Relaxed surfaces of Ca3Ni6SiB2 (R-3m)

Miller indices refer to the conventional cell with roughly a = 5.2 Å, c = 20.7 Å. A slab's termination, or an adsorbate's site, needn't be the most stable one. Unless it was free, the lattice is the bulk crystal's, which may come from another functional.

A (0001) slab with S added as an adsorbate (16 B, 24 Ca, 48 Ni, 1 S and 8 Si atoms), relaxed in r2SCAN with the first 50 atoms held:
97
Lattice="5.1911 8.9913 0 -5.1911 8.9913 0 0 0 28.7437" pbc="T T F"
Ca -2.596 10.504 6.432
Ca 2.596 10.504 6.432
Ca 0 5.955 6.55
Si 0 8.979 6.593
Ca 0 14.946 6.55
Si 0 17.97 6.593
Ni 0 1.498 8.354
Ni -1.307 3.774 8.381
Ni 1.307 3.774 8.381
Ni -2.596 5.976 8.399
Ni 2.596 5.976 8.399
Ni -3.915 8.242 8.368
Ni -1.276 8.242 8.368
Ni 1.276 8.242 8.368
Ni 3.915 8.242 8.368
Ni 0 10.489 8.354
Ni -1.307 12.765 8.381
Ni 1.307 12.765 8.381
B 0 3.025 9.643
Ca 0 6.008 9.65
Ca -2.596 10.483 9.594
Ca 2.596 10.483 9.594
B 0 12.017 9.643
Ca 0 14.999 9.65
B -2.596 7.484 9.663
B 2.596 7.484 9.663
B -2.596 13.484 9.73
B 2.596 13.484 9.73
B 0 0.011 9.769
B 0 9.003 9.769
Ni 0 1.55 11.043
Ni 0 10.541 11.043
Ni -1.276 3.746 11.06
Ni 1.276 3.746 11.06
Ni -2.596 6.011 11.078
Ni 2.596 6.011 11.078
Ni -3.866 8.223 11.053
Ni -1.325 8.223 11.053
Ni 1.325 8.223 11.053
Ni 3.866 8.223 11.053
Ni -1.276 12.738 11.06
Ni 1.276 12.738 11.06
Ca 0 6.001 12.646
Ca -2.596 10.486 12.628
Ca 2.596 10.486 12.628
Ca 0 14.992 12.646
Si 0 2.983 13.131
Si -2.596 7.507 13.113
Si 2.596 7.507 13.113
Si 0 11.974 13.131
Ca 0 0.001 13.615
Ca 0 8.997 13.61
Ca -2.59 13.484 13.597
Ca 2.59 13.484 13.597
Ni -1.268 2.273 15.185
Ni 1.268 2.273 15.185
Ni 0 4.487 15.16
Ni -3.864 6.753 15.191
Ni -1.316 6.75 15.171
Ni 1.316 6.75 15.171
Ni 3.864 6.753 15.191
Ni -2.595 8.944 15.193
Ni 2.594 8.945 15.193
Ni -1.27 11.26 15.183
Ni 1.27 11.26 15.183
Ni 0 13.463 15.178
B 0 5.998 16.506
B -2.599 10.486 16.466
B 2.599 10.486 16.466
B 0 14.989 16.45
B 0 3.019 16.578
Ca -2.577 4.48 16.6
Ca 2.577 4.48 16.6
B -2.586 7.475 16.599
B 2.586 7.475 16.599
Ca 0 9.004 16.639
B 0 11.99 16.583
Ca 0 0.035 16.653
Ni 0 4.524 17.848
Ni 0 13.51 17.83
Ni -1.283 15.712 17.843
Ni 1.282 15.712 17.843
Ni -1.276 6.725 17.856
Ni 1.276 6.725 17.856
Ni -2.587 9.006 17.883
Ni 2.587 9.006 17.883
Ni -3.872 11.247 17.871
Ni -1.322 11.232 17.876
Ni 1.321 11.232 17.876
Ni 3.872 11.247 17.871
Si -2.622 10.495 19.65
Si 2.621 10.496 19.65
Ca -2.477 13.524 19.749
Ca 2.477 13.525 19.749
S -0.001 14.99 19.687
Ca 0 9.017 19.808
Ca 0 17.891 19.87

A (0001) slab with OH added as an adsorbate (8 B, 12 Ca, 1 H, 24 Ni, 1 O and 4 Si atoms), relaxed in RPBE with the first 39 atoms held:
50
Lattice="5.2925 0 0 0 9.1669 0 0 0 29.0108" pbc="T T F"
Ca 2.646 1.454 6.447
Ca 0 6.115 6.562
Si 0 9.159 6.599
Ni 0 1.525 8.401
Ni 1.331 3.847 8.426
Ni 3.961 3.847 8.426
Ni 2.646 6.097 8.448
Ni 1.301 8.407 8.416
Ni 3.992 8.407 8.416
Ca 2.646 1.529 9.663
B 0 3.086 9.71
Ca 0 6.122 9.718
B 2.646 7.633 9.731
B 0 0.013 9.836
B 2.646 4.581 9.792
Ni 0 1.58 11.127
Ni 1.302 3.82 11.147
Ni 3.991 3.82 11.147
Ni 1.35 8.386 11.136
Ni 3.942 8.386 11.136
Ni 2.646 6.129 11.162
Ca 2.646 1.523 12.766
Ca 0 6.119 12.785
Si 2.646 7.653 13.245
Si 0 3.042 13.266
Ca 0 0.005 13.745
Ca 2.646 4.576 13.725
Ni 0 4.565 15.349
Ni 1.296 2.309 15.375
Ni 3.996 2.309 15.375
Ni 1.345 6.874 15.364
Ni 3.948 6.874 15.364
Ni 2.646 9.115 15.384
B 2.646 1.515 16.675
B 0 6.114 16.718
B 0 3.062 16.78
Ca 2.646 4.573 16.793
B 2.646 7.609 16.8
Ca 0 9.166 16.847
Ni 5.274 4.592 18.041
Ni 1.327 6.82 18.01
Ni 2.649 0 18.109
Ni 1.354 2.301 18.094
Ni 3.93 2.304 18.092
Ni 3.973 6.834 18.07
Si 2.666 1.545 19.882
Ca 2.165 4.861 20.159
Ca 0.617 8.3 20.323
O 1.348 6.497 21.537
H 1.39 6.48 22.504

A (0001) slab (8 B, 12 Ca, 24 Ni and 4 Si atoms), relaxed in RPBE with the first 39 atoms held:
48
Lattice="5.2925 0 0 0 9.1669 0 0 0 29.0108" pbc="T T F"
Ca 2.646 1.454 6.447
Ca 0 6.115 6.562
Si 0 9.159 6.599
Ni 0 1.525 8.401
Ni 1.331 3.847 8.426
Ni 3.961 3.847 8.426
Ni 2.646 6.097 8.448
Ni 1.301 8.407 8.416
Ni 3.992 8.407 8.416
Ca 2.646 1.529 9.663
B 0 3.086 9.71
Ca 0 6.122 9.718
B 2.646 7.633 9.731
B 0 0.013 9.836
B 2.646 4.581 9.792
Ni 0 1.58 11.127
Ni 1.302 3.82 11.147
Ni 3.991 3.82 11.147
Ni 1.35 8.386 11.136
Ni 3.942 8.386 11.136
Ni 2.646 6.129 11.162
Ca 2.646 1.523 12.766
Ca 0 6.119 12.785
Si 2.646 7.653 13.245
Si 0 3.042 13.266
Ca 0 0.005 13.745
Ca 2.646 4.576 13.725
Ni 0 4.565 15.349
Ni 1.296 2.309 15.375
Ni 3.996 2.309 15.375
Ni 1.345 6.874 15.364
Ni 3.948 6.874 15.364
Ni 2.646 9.115 15.384
B 2.646 1.515 16.675
B 0 6.114 16.718
B 0 3.062 16.78
Ca 2.646 4.573 16.793
B 2.646 7.609 16.8
Ca 0 9.166 16.847
Ni 2.646 0.002 18.108
Ni 1.345 2.289 18.096
Ni 3.947 2.288 18.096
Ni 0 4.598 18.065
Ni 1.315 6.846 18.085
Ni 3.977 6.846 18.085
Si 2.645 1.533 19.909
Ca 2.642 4.58 19.948
Ca 5.289 0.078 20.068
